Relaxed structures from a DFT study of acetic acid adsorbed on bare TiN(111), ending in Ti

They can include metastable forms and reference structures, such as a clean host or a free molecule. Learned potentials proposed many of the starting structures, and made any amorphous part.

A slab (C2H4N36O14Ti48, net moment 6.1 μB), relaxed in r2SCAN+rVV10 with the first 48 atoms held:
104
Lattice="10.3475 0 0 -5.1737 8.9612 0 0 0 29" pbc="T T F"
O 1.725 0 5
O 6.898 0 5
O -0.862 1.494 5
O 4.311 1.494 5
O 1.725 2.987 5
O 6.898 2.987 5
O -0.862 4.481 5
O 4.311 4.481 5
O -3.449 5.974 5
O 1.725 5.974 5
O -0.862 7.468 5
O 4.311 7.468 5
Ti 3.449 0 5.95
Ti 8.623 0 5.95
Ti 0.862 1.494 5.95
Ti 6.036 1.494 5.95
Ti -1.725 2.987 5.95
Ti 3.449 2.987 5.95
Ti 0.862 4.481 5.95
Ti 6.036 4.481 5.95
Ti -1.725 5.974 5.95
Ti 3.449 5.974 5.95
Ti -4.311 7.468 5.95
Ti 0.862 7.468 5.95
N 0 0 7.17
N 5.174 0 7.17
N 2.587 1.494 7.17
N 7.761 1.494 7.17
N 0 2.987 7.17
N 5.174 2.987 7.17
N -2.587 4.481 7.17
N 2.587 4.481 7.17
N 0 5.974 7.17
N 5.174 5.974 7.17
N -2.587 7.468 7.17
N 2.587 7.468 7.17
Ti 1.725 0 8.389
Ti 6.898 0 8.389
Ti -0.862 1.494 8.389
Ti 4.311 1.494 8.389
Ti 1.725 2.987 8.389
Ti 6.898 2.987 8.389
Ti -0.862 4.481 8.389
Ti 4.311 4.481 8.389
Ti -3.449 5.974 8.389
Ti 1.725 5.974 8.389
Ti -0.862 7.468 8.389
Ti 4.311 7.468 8.389
N 3.449 0.003 9.631
N 8.625 0.004 9.63
N 0.865 1.495 9.633
N 6.041 1.494 9.625
N -1.719 2.988 9.629
N 3.448 2.99 9.626
N 0.859 4.482 9.629
N 6.04 4.486 9.624
N -1.72 5.976 9.63
N 3.45 5.976 9.624
N -4.308 7.474 9.63
N 0.859 7.471 9.629
Ti 5.165 0.008 10.868
Ti 10.344 0.001 10.87
Ti 2.585 1.491 10.865
Ti 7.762 1.489 10.866
Ti 0.006 2.98 10.874
Ti 5.18 2.989 10.852
Ti -2.574 4.474 10.863
Ti 2.581 4.485 10.861
Ti -0.011 5.967 10.869
Ti 5.167 5.977 10.853
Ti -2.574 7.465 10.87
Ti 2.59 7.47 10.861
N 6.905 0.007 12.08
N -0.857 1.496 12.096
N 4.32 1.521 12.059
N 1.728 2.994 12.081
N 6.909 2.983 12.081
N -0.856 4.487 12.088
N 4.31 4.489 12.062
N -3.436 5.965 12.071
N 1.721 5.978 12.079
N -0.864 7.467 12.112
N 4.296 7.471 12.072
N -3.448 8.954 12.116
Ti 0.885 1.525 13.248
Ti 6.021 1.492 13.202
Ti -1.708 3.013 13.204
Ti 3.471 3.013 13.166
Ti 0.859 4.492 13.211
Ti 6.029 4.468 13.187
Ti 3.455 5.985 13.203
Ti 6.025 7.439 13.229
Ti 0.884 7.484 13.186
Ti 3.454 8.96 13.209
Ti 3.473 0.037 13.251
Ti -1.768 5.989 13.262
O -2.489 7.454 14.499
O 2.011 0.628 14.907
C -3.571 8.158 15.093
H 2.475 1.021 15.668
C -3.77 7.859 16.537
H 6.353 6.799 16.652
H -4.616 8.43 16.92
H -2.868 8.089 17.122

A slab (C2H4N36O14Ti48, net moment 5.6 μB), relaxed in r2SCAN+rVV10 with the first 48 atoms held:
104
Lattice="10.3475 0 0 -5.1737 8.9612 0 0 0 29" pbc="T T F"
O 1.725 0 5
O 6.898 0 5
O -0.862 1.494 5
O 4.311 1.494 5
O 1.725 2.987 5
O 6.898 2.987 5
O -0.862 4.481 5
O 4.311 4.481 5
O -3.449 5.974 5
O 1.725 5.974 5
O -0.862 7.468 5
O 4.311 7.468 5
Ti 3.449 0 5.95
Ti 8.623 0 5.95
Ti 0.862 1.494 5.95
Ti 6.036 1.494 5.95
Ti -1.725 2.987 5.95
Ti 3.449 2.987 5.95
Ti 0.862 4.481 5.95
Ti 6.036 4.481 5.95
Ti -1.725 5.974 5.95
Ti 3.449 5.974 5.95
Ti -4.311 7.468 5.95
Ti 0.862 7.468 5.95
N 0 0 7.17
N 5.174 0 7.17
N 2.587 1.494 7.17
N 7.761 1.494 7.17
N 0 2.987 7.17
N 5.174 2.987 7.17
N -2.587 4.481 7.17
N 2.587 4.481 7.17
N 0 5.974 7.17
N 5.174 5.974 7.17
N -2.587 7.468 7.17
N 2.587 7.468 7.17
Ti 1.725 0 8.389
Ti 6.898 0 8.389
Ti -0.862 1.494 8.389
Ti 4.311 1.494 8.389
Ti 1.725 2.987 8.389
Ti 6.898 2.987 8.389
Ti -0.862 4.481 8.389
Ti 4.311 4.481 8.389
Ti -3.449 5.974 8.389
Ti 1.725 5.974 8.389
Ti -0.862 7.468 8.389
Ti 4.311 7.468 8.389
N 8.63 0.007 9.629
N 0.868 1.492 9.633
N 6.035 1.495 9.629
N -1.724 2.99 9.628
N 3.443 2.987 9.627
N 0.864 4.483 9.629
N 6.034 4.486 9.627
N -1.723 5.978 9.63
N 3.452 5.979 9.629
N -4.304 7.468 9.634
N 0.864 7.474 9.629
N -1.723 8.959 9.636
Ti 5.176 0.009 10.873
Ti 2.581 1.482 10.873
Ti 7.758 1.501 10.863
Ti 0.01 2.972 10.854
Ti 5.168 2.984 10.854
Ti 2.582 4.487 10.859
Ti 7.748 4.486 10.854
Ti 0.001 5.988 10.857
Ti 5.167 5.974 10.871
Ti -2.577 7.452 10.883
Ti 2.591 7.474 10.863
Ti -5.161 8.957 10.87
N -0.849 4.487 12.008
N 1.724 0.008 12.104
N 6.902 0.007 12.086
N -0.861 1.497 12.087
N 4.31 1.492 12.088
N 1.727 2.993 12.1
N 6.89 2.986 12.071
N 4.312 4.488 12.075
N -3.435 5.976 12.103
N 1.73 5.984 12.079
N -0.864 7.459 12.102
N 4.316 7.473 12.094
Ti 8.628 0.003 13.194
Ti 6.044 1.515 13.207
Ti -1.677 3.041 13.222
Ti 3.472 3.002 13.174
Ti 0.853 4.506 13.241
Ti 6.041 4.475 13.189
Ti 3.445 5.977 13.207
Ti -4.294 7.484 13.213
Ti 0.871 7.47 13.2
Ti -1.729 8.959 13.21
Ti 0.822 1.54 13.276
Ti -1.679 5.901 13.277
O -0.795 4.357 14.621
O 1.04 2.967 14.889
C -0.463 3.046 15.028
H 1.529 3.074 15.722
C -0.838 2.74 16.442
H 8.428 2.827 16.548
H -0.553 1.718 16.695
H -0.365 3.446 17.138

A slab (C2H4N36O14Ti48, net moment 4.9 μB), relaxed in r2SCAN+rVV10 with the first 48 atoms held:
104
Lattice="10.3475 0 0 -5.1737 8.9612 0 0 0 29" pbc="T T F"
O 1.725 0 5
O 6.898 0 5
O -0.862 1.494 5
O 4.311 1.494 5
O 1.725 2.987 5
O 6.898 2.987 5
O -0.862 4.481 5
O 4.311 4.481 5
O -3.449 5.974 5
O 1.725 5.974 5
O -0.862 7.468 5
O 4.311 7.468 5
Ti 3.449 0 5.95
Ti 8.623 0 5.95
Ti 0.862 1.494 5.95
Ti 6.036 1.494 5.95
Ti -1.725 2.987 5.95
Ti 3.449 2.987 5.95
Ti 0.862 4.481 5.95
Ti 6.036 4.481 5.95
Ti -1.725 5.974 5.95
Ti 3.449 5.974 5.95
Ti -4.311 7.468 5.95
Ti 0.862 7.468 5.95
N 0 0 7.17
N 5.174 0 7.17
N 2.587 1.494 7.17
N 7.761 1.494 7.17
N 0 2.987 7.17
N 5.174 2.987 7.17
N -2.587 4.481 7.17
N 2.587 4.481 7.17
N 0 5.974 7.17
N 5.174 5.974 7.17
N -2.587 7.468 7.17
N 2.587 7.468 7.17
Ti 1.725 0 8.389
Ti 6.898 0 8.389
Ti -0.862 1.494 8.389
Ti 4.311 1.494 8.389
Ti 1.725 2.987 8.389
Ti 6.898 2.987 8.389
Ti -0.862 4.481 8.389
Ti 4.311 4.481 8.389
Ti -3.449 5.974 8.389
Ti 1.725 5.974 8.389
Ti -0.862 7.468 8.389
Ti 4.311 7.468 8.389
N 3.451 0.008 9.634
N 8.622 0.005 9.628
N 0.873 1.49 9.63
N 6.037 1.503 9.634
N -1.719 2.984 9.628
N 3.455 2.993 9.638
N 0.868 4.482 9.626
N 6.038 4.485 9.63
N -1.722 5.976 9.626
N 3.446 5.977 9.63
N -4.311 7.47 9.626
N 0.856 7.474 9.629
Ti 5.17 0.021 10.871
Ti 2.6 1.502 10.886
Ti 7.76 1.485 10.873
Ti 0.016 2.978 10.862
Ti 5.186 3.012 10.887
Ti 2.58 4.48 10.874
Ti 7.767 4.465 10.851
Ti -0.001 5.965 10.861
Ti 5.163 5.971 10.855
Ti -2.581 7.479 10.855
Ti 2.576 7.479 10.862
Ti 5.175 8.953 10.851
N -3.45 5.984 12.005
N 1.724 0.009 12.081
N 6.871 0.006 12.083
N -0.857 1.497 12.077
N 4.312 1.494 12.113
N 1.738 2.993 12.097
N 6.896 3.006 12.104
N -0.847 4.474 12.067
N 4.33 4.491 12.104
N 1.723 5.978 12.086
N -0.848 7.467 12.07
N 4.311 7.475 12.081
Ti 8.634 0.003 13.187
Ti 0.842 1.491 13.213
Ti 6.035 1.509 13.205
Ti -1.709 3.01 13.185
Ti 3.466 3.001 13.21
Ti 0.856 4.48 13.203
Ti -1.766 5.995 13.215
Ti 3.459 5.99 13.194
Ti 0.873 7.477 13.191
Ti 6.107 4.593 13.285
Ti -4.295 7.488 13.277
Ti -1.751 8.859 13.297
H 10.223 0.049 14.169
O -3.306 6.154 14.572
O -3.044 8.432 14.758
C -2.38 7.221 14.968
C -1.891 7.032 16.37
H -1.399 6.065 16.473
H -1.171 7.815 16.61
H -2.731 7.09 17.07

A slab (C2H4N36O14Ti48, net moment 1.7 μB), relaxed in rev-vdW-DF2 with the first 48 atoms held:
104
Lattice="10.362 0 0 -5.181 8.9737 0 0 0 29.0406" pbc="T T F"
O 1.727 0 5.007
O 6.908 0 5.007
O -0.863 1.496 5.007
O 4.317 1.496 5.007
O 1.727 2.991 5.007
O 6.908 2.991 5.007
O -0.863 4.487 5.007
O 4.317 4.487 5.007
O -3.454 5.982 5.007
O 1.727 5.982 5.007
O -0.863 7.479 5.007
O 4.317 7.479 5.007
Ti 3.454 0 5.958
Ti 8.635 0 5.958
Ti 0.863 1.496 5.958
Ti 6.045 1.496 5.958
Ti -1.727 2.991 5.958
Ti 3.454 2.991 5.958
Ti 0.863 4.487 5.958
Ti 6.045 4.487 5.958
Ti -1.727 5.982 5.958
Ti 3.454 5.982 5.958
Ti -4.317 7.479 5.958
Ti 0.863 7.479 5.958
N 0 0 7.18
N 5.181 0 7.18
N 2.591 1.496 7.18
N 7.772 1.496 7.18
N 0 2.991 7.18
N 5.181 2.991 7.18
N -2.591 4.487 7.18
N 2.591 4.487 7.18
N 0 5.982 7.18
N 5.181 5.982 7.18
N -2.591 7.479 7.18
N 2.591 7.479 7.18
Ti 1.727 0 8.401
Ti 6.908 0 8.401
Ti -0.863 1.496 8.401
Ti 4.317 1.496 8.401
Ti 1.727 2.991 8.401
Ti 6.908 2.991 8.401
Ti -0.863 4.487 8.401
Ti 4.317 4.487 8.401
Ti -3.454 5.982 8.401
Ti 1.727 5.982 8.401
Ti -0.863 7.479 8.401
Ti 4.317 7.479 8.401
N 3.454 0.003 9.644
N 8.635 0.003 9.641
N 0.865 1.497 9.645
N 6.049 1.494 9.637
N -1.72 2.991 9.64
N 3.452 2.994 9.639
N 0.86 4.487 9.641
N 6.049 4.492 9.634
N -1.723 5.984 9.641
N 3.454 5.984 9.636
N -4.315 7.486 9.641
N 0.86 7.481 9.64
Ti 5.175 0.007 10.883
Ti 10.358 0.004 10.886
Ti 2.587 1.496 10.881
Ti 7.773 1.493 10.88
Ti 0.008 2.983 10.891
Ti 5.189 2.993 10.863
Ti -2.577 4.482 10.877
Ti 2.585 4.489 10.875
Ti -0.008 5.976 10.888
Ti 5.176 5.987 10.869
Ti -2.584 7.473 10.879
Ti 2.587 7.478 10.872
N 6.911 0.006 12.106
N -0.861 1.497 12.122
N 4.328 1.521 12.09
N 1.73 2.994 12.115
N 6.917 2.991 12.107
N -0.863 4.494 12.127
N 4.319 4.495 12.088
N -3.443 5.968 12.085
N 1.724 5.984 12.11
N -0.861 7.475 12.12
N 4.303 7.485 12.105
N -3.453 8.969 12.128
Ti 3.475 0.017 13.249
Ti 8.63 0.001 13.208
Ti 6.035 1.499 13.209
Ti -1.719 3.008 13.21
Ti 3.479 3.019 13.174
Ti 0.861 4.497 13.215
Ti 6.039 4.478 13.188
Ti 3.464 5.99 13.205
Ti 0.883 7.492 13.2
Ti 6.05 7.452 13.235
Ti 0.88 1.512 13.258
Ti -1.779 6.024 13.273
O -2.522 7.476 14.55
O 2.052 0.684 14.919
C -3.592 8.237 15.107
H 2.52 1.073 15.694
C -3.861 7.956 16.548
H 6.223 6.899 16.662
H -4.701 8.571 16.898
H -2.967 8.152 17.173

A slab (C2H4N36O14Ti48), relaxed in vdW-DF2 with the first 48 atoms held:
104
Lattice="10.6041 0 0 -5.3021 9.1834 0 0 0 29.7192" pbc="T T F"
O 1.768 0 5.124
O 7.069 0 5.124
O -0.883 1.531 5.124
O 4.418 1.531 5.124
O 1.768 3.061 5.124
O 7.069 3.061 5.124
O -0.883 4.592 5.124
O 4.418 4.592 5.124
O -3.535 6.122 5.124
O 1.768 6.122 5.124
O -0.883 7.653 5.124
O 4.418 7.653 5.124
Ti 3.534 0 6.098
Ti 8.837 0 6.098
Ti 0.883 1.531 6.098
Ti 6.186 1.531 6.098
Ti -1.768 3.061 6.098
Ti 3.534 3.061 6.098
Ti 0.883 4.592 6.098
Ti 6.186 4.592 6.098
Ti -1.768 6.122 6.098
Ti 3.534 6.122 6.098
Ti -4.418 7.653 6.098
Ti 0.883 7.653 6.098
N 0 0 7.348
N 5.302 0 7.348
N 2.651 1.531 7.348
N 7.953 1.531 7.348
N 0 3.061 7.348
N 5.302 3.061 7.348
N -2.651 4.592 7.348
N 2.651 4.592 7.348
N 0 6.122 7.348
N 5.302 6.122 7.348
N -2.651 7.653 7.348
N 2.651 7.653 7.348
Ti 1.768 0 8.597
Ti 7.069 0 8.597
Ti -0.883 1.531 8.597
Ti 4.418 1.531 8.597
Ti 1.768 3.061 8.597
Ti 7.069 3.061 8.597
Ti -0.883 4.592 8.597
Ti 4.418 4.592 8.597
Ti -3.535 6.122 8.597
Ti 1.768 6.122 8.597
Ti -0.883 7.653 8.597
Ti 4.418 7.653 8.597
N 3.536 0.008 9.862
N 0.89 1.524 9.866
N 6.187 1.536 9.862
N -1.763 3.06 9.859
N 3.535 3.063 9.865
N 0.889 4.587 9.858
N 6.187 4.603 9.859
N -1.765 6.123 9.857
N 3.532 6.132 9.87
N -4.42 7.656 9.864
N 0.883 7.656 9.865
N 3.535 9.181 9.869
Ti 5.315 0.01 11.122
Ti 2.669 1.536 11.141
Ti 7.957 1.54 11.124
Ti 0.006 3.037 11.119
Ti 5.302 3.08 11.117
Ti -2.638 4.588 11.125
Ti 2.66 4.587 11.128
Ti 0.012 6.114 11.119
Ti 5.289 6.153 11.147
Ti -2.658 7.652 11.106
Ti 5.295 9.169 11.149
Ti 2.616 7.656 11.152
N -0.891 7.643 12.297
N 1.769 0.007 12.389
N 9.708 1.522 12.397
N 4.426 1.552 12.408
N 1.773 3.068 12.403
N 7.078 3.067 12.387
N -0.875 4.573 12.367
N 4.432 4.622 12.39
N -3.529 6.116 12.366
N 1.76 6.143 12.411
N 4.415 7.657 12.426
N 1.758 9.174 12.419
Ti 6.205 1.543 13.48
Ti 0.892 1.55 13.541
Ti -1.742 3.078 13.514
Ti 0.867 4.62 13.478
Ti 6.192 4.581 13.503
Ti 3.527 6.13 13.516
Ti 3.548 9.178 13.512
Ti 3.551 3.077 13.551
Ti -1.757 6.141 13.557
Ti -4.264 7.63 13.597
Ti 0.72 7.663 13.626
Ti -1.792 9.156 13.578
O 2.651 1.63 14.833
O -1.082 7.651 14.935
C -2.546 7.608 15.047
H 2.63 1.635 15.801
C -2.975 7.659 16.502
H -4.066 7.638 16.585
H -2.617 8.574 16.994
H -2.58 6.803 17.059

A slab (C2H4N36O14Ti48, net moment 0.8 μB), relaxed in rev-vdW-DF2 with the first 48 atoms held:
104
Lattice="10.362 0 0 -5.181 8.9737 0 0 0 29.0406" pbc="T T F"
O 1.727 0 5.007
O 6.908 0 5.007
O -0.863 1.496 5.007
O 4.317 1.496 5.007
O 1.727 2.991 5.007
O 6.908 2.991 5.007
O -0.863 4.487 5.007
O 4.317 4.487 5.007
O -3.454 5.982 5.007
O 1.727 5.982 5.007
O -0.863 7.479 5.007
O 4.317 7.479 5.007
Ti 3.454 0 5.958
Ti 8.635 0 5.958
Ti 0.863 1.496 5.958
Ti 6.045 1.496 5.958
Ti -1.727 2.991 5.958
Ti 3.454 2.991 5.958
Ti 0.863 4.487 5.958
Ti 6.045 4.487 5.958
Ti -1.727 5.982 5.958
Ti 3.454 5.982 5.958
Ti -4.317 7.479 5.958
Ti 0.863 7.479 5.958
N 0 0 7.18
N 5.181 0 7.18
N 2.591 1.496 7.18
N 7.772 1.496 7.18
N 0 2.991 7.18
N 5.181 2.991 7.18
N -2.591 4.487 7.18
N 2.591 4.487 7.18
N 0 5.982 7.18
N 5.181 5.982 7.18
N -2.591 7.479 7.18
N 2.591 7.479 7.18
Ti 1.727 0 8.401
Ti 6.908 0 8.401
Ti -0.863 1.496 8.401
Ti 4.317 1.496 8.401
Ti 1.727 2.991 8.401
Ti 6.908 2.991 8.401
Ti -0.863 4.487 8.401
Ti 4.317 4.487 8.401
Ti -3.454 5.982 8.401
Ti 1.727 5.982 8.401
Ti -0.863 7.479 8.401
Ti 4.317 7.479 8.401
N 3.455 0.008 9.645
N 8.633 0.005 9.639
N 0.874 1.492 9.643
N 6.043 1.505 9.645
N -1.719 2.987 9.639
N 3.461 2.996 9.649
N 0.869 4.488 9.637
N 6.046 4.491 9.644
N -1.724 5.983 9.638
N 3.451 5.986 9.64
N -4.318 7.48 9.639
N 0.856 7.485 9.641
Ti 5.172 0.024 10.888
Ti 2.606 1.505 10.9
Ti 7.767 1.492 10.884
Ti 0.019 2.981 10.874
Ti 5.195 3.014 10.902
Ti -2.58 4.468 10.865
Ti 2.587 4.49 10.885
Ti 0 5.971 10.878
Ti 5.166 5.98 10.872
Ti -2.586 7.489 10.866
Ti 2.576 7.488 10.873
Ti 5.181 8.964 10.869
N -3.455 5.995 12.023
N 1.729 0.006 12.101
N 6.878 0.006 12.11
N -0.858 1.499 12.097
N 4.316 1.494 12.146
N 1.741 2.995 12.122
N 6.908 3.014 12.135
N -0.848 4.479 12.097
N 4.337 4.497 12.136
N 1.725 5.985 12.112
N -0.855 7.477 12.091
N 4.314 7.481 12.108
Ti 8.649 0.004 13.192
Ti 0.844 1.48 13.23
Ti 6.047 1.513 13.21
Ti -1.709 3.004 13.187
Ti 3.466 3.003 13.211
Ti 0.862 4.483 13.202
Ti -1.773 6.002 13.227
Ti 3.455 5.995 13.196
Ti 0.868 7.483 13.2
Ti 6.117 4.602 13.287
Ti -4.306 7.502 13.295
Ti -1.758 8.873 13.313
H 10.232 0.052 14.203
O -3.33 6.149 14.592
O -3.043 8.43 14.79
C -2.388 7.207 15
C -1.9 7.007 16.406
H -1.415 6.026 16.509
H -1.166 7.786 16.653
H -2.746 7.071 17.113

A slab (C2H4N36O14Ti48, net moment 0.3 μB), relaxed in vdW-DF2 with the first 48 atoms held:
104
Lattice="10.6041 0 0 -5.3021 9.1834 0 0 0 29.7192" pbc="T T F"
O 1.768 0 5.124
O 7.069 0 5.124
O -0.883 1.531 5.124
O 4.418 1.531 5.124
O 1.768 3.061 5.124
O 7.069 3.061 5.124
O -0.883 4.592 5.124
O 4.418 4.592 5.124
O -3.535 6.122 5.124
O 1.768 6.122 5.124
O -0.883 7.653 5.124
O 4.418 7.653 5.124
Ti 3.534 0 6.098
Ti 8.837 0 6.098
Ti 0.883 1.531 6.098
Ti 6.186 1.531 6.098
Ti -1.768 3.061 6.098
Ti 3.534 3.061 6.098
Ti 0.883 4.592 6.098
Ti 6.186 4.592 6.098
Ti -1.768 6.122 6.098
Ti 3.534 6.122 6.098
Ti -4.418 7.653 6.098
Ti 0.883 7.653 6.098
N 0 0 7.348
N 5.302 0 7.348
N 2.651 1.531 7.348
N 7.953 1.531 7.348
N 0 3.061 7.348
N 5.302 3.061 7.348
N -2.651 4.592 7.348
N 2.651 4.592 7.348
N 0 6.122 7.348
N 5.302 6.122 7.348
N -2.651 7.653 7.348
N 2.651 7.653 7.348
Ti 1.768 0 8.597
Ti 7.069 0 8.597
Ti -0.883 1.531 8.597
Ti 4.418 1.531 8.597
Ti 1.768 3.061 8.597
Ti 7.069 3.061 8.597
Ti -0.883 4.592 8.597
Ti 4.418 4.592 8.597
Ti -3.535 6.122 8.597
Ti 1.768 6.122 8.597
Ti -0.883 7.653 8.597
Ti 4.418 7.653 8.597
N 3.534 0.004 9.872
N 8.838 0.002 9.861
N 0.894 1.525 9.864
N 6.183 1.538 9.868
N -1.762 3.058 9.857
N 3.541 3.065 9.87
N 0.887 4.595 9.857
N 6.186 4.596 9.865
N -1.766 6.125 9.86
N 3.534 6.126 9.862
N -4.417 7.655 9.862
N 0.876 7.66 9.863
Ti 5.291 0.025 11.145
Ti 7.953 1.519 11.129
Ti 0.018 3.05 11.117
Ti 2.64 4.595 11.128
Ti 7.96 4.571 11.111
Ti -0.006 6.114 11.133
Ti 5.29 6.118 11.128
Ti -2.646 7.668 11.137
Ti 2.636 7.663 11.12
Ti 5.305 9.168 11.123
Ti 2.668 1.539 11.152
Ti 5.319 3.092 11.153
N -3.532 6.133 12.295
N 1.769 0.011 12.394
N 7.041 0.005 12.392
N -0.882 1.534 12.373
N 4.418 1.534 12.424
N 1.783 3.07 12.397
N 7.066 3.078 12.409
N -0.866 4.58 12.367
N 4.435 4.599 12.414
N 1.765 6.123 12.393
N -0.877 7.651 12.386
N 4.414 7.656 12.389
Ti 8.85 0.002 13.507
Ti 0.852 1.538 13.521
Ti 6.187 1.547 13.514
Ti -1.758 3.08 13.481
Ti 3.547 3.071 13.513
Ti 0.878 4.587 13.507
Ti 3.541 6.13 13.492
Ti 0.896 7.658 13.506
Ti 6.273 4.721 13.624
Ti -1.81 6.117 13.556
Ti -4.413 7.672 13.634
Ti -1.79 9.089 13.644
H 10.5 0.065 14.493
O -3.469 6.224 14.918
O -3.038 8.509 15.146
C -2.422 7.253 15.374
C -2.04 7.02 16.817
H -1.647 6.012 16.954
H -1.269 7.737 17.105
H -2.913 7.16 17.466

A slab (N36O12Ti48, net moment 6.9 μB), relaxed in vdW-DF2 with the first 48 atoms held:
96
Lattice="10.6041 0 0 -5.3021 9.1834 0 0 0 29.7192" pbc="T T F"
O 1.768 0 5.124
O 7.069 0 5.124
O -0.883 1.531 5.124
O 4.418 1.531 5.124
O 1.768 3.061 5.124
O 7.069 3.061 5.124
O -0.883 4.592 5.124
O 4.418 4.592 5.124
O -3.535 6.122 5.124
O 1.768 6.122 5.124
O -0.883 7.653 5.124
O 4.418 7.653 5.124
Ti 3.534 0 6.098
Ti 8.837 0 6.098
Ti 0.883 1.531 6.098
Ti 6.186 1.531 6.098
Ti -1.768 3.061 6.098
Ti 3.534 3.061 6.098
Ti 0.883 4.592 6.098
Ti 6.186 4.592 6.098
Ti -1.768 6.122 6.098
Ti 3.534 6.122 6.098
Ti -4.418 7.653 6.098
Ti 0.883 7.653 6.098
N 0 0 7.348
N 5.302 0 7.348
N 2.651 1.531 7.348
N 7.953 1.531 7.348
N 0 3.061 7.348
N 5.302 3.061 7.348
N -2.651 4.592 7.348
N 2.651 4.592 7.348
N 0 6.122 7.348
N 5.302 6.122 7.348
N -2.651 7.653 7.348
N 2.651 7.653 7.348
Ti 1.768 0 8.597
Ti 7.069 0 8.597
Ti -0.883 1.531 8.597
Ti 4.418 1.531 8.597
Ti 1.768 3.061 8.597
Ti 7.069 3.061 8.597
Ti -0.883 4.592 8.597
Ti 4.418 4.592 8.597
Ti -3.535 6.122 8.597
Ti 1.768 6.122 8.597
Ti -0.883 7.653 8.597
Ti 4.418 7.653 8.597
N 3.536 0.003 9.863
N 8.838 0.003 9.863
N 0.885 1.533 9.863
N 6.187 1.533 9.863
N -1.766 3.064 9.863
N 3.536 3.064 9.863
N 0.885 4.594 9.863
N 6.187 4.594 9.863
N -1.766 6.125 9.863
N 3.536 6.125 9.863
N -4.417 7.655 9.863
N 0.885 7.656 9.863
Ti 0 0 11.132
Ti 5.302 0 11.132
Ti 2.651 1.531 11.132
Ti 7.953 1.531 11.132
Ti 0 3.062 11.132
Ti 5.302 3.062 11.132
Ti -2.651 4.592 11.132
Ti 2.651 4.592 11.132
Ti 0 6.123 11.132
Ti 5.302 6.123 11.132
Ti -2.651 7.653 11.133
Ti 2.651 7.653 11.133
N 1.769 0.003 12.393
N 7.071 0.004 12.393
N -0.882 1.534 12.393
N 4.42 1.534 12.393
N 1.769 3.064 12.393
N 7.071 3.064 12.393
N -0.882 4.595 12.393
N 4.42 4.595 12.393
N -3.533 6.126 12.393
N 1.769 6.126 12.393
N -0.882 7.656 12.393
N 4.42 7.656 12.393
Ti 3.539 0.008 13.527
Ti 8.841 0.008 13.527
Ti 0.888 1.538 13.527
Ti 6.19 1.538 13.527
Ti -1.763 3.069 13.527
Ti 3.539 3.069 13.527
Ti 0.888 4.599 13.527
Ti 6.19 4.6 13.527
Ti -1.763 6.13 13.527
Ti 3.539 6.13 13.527
Ti -4.415 7.661 13.527
Ti 0.888 7.661 13.527
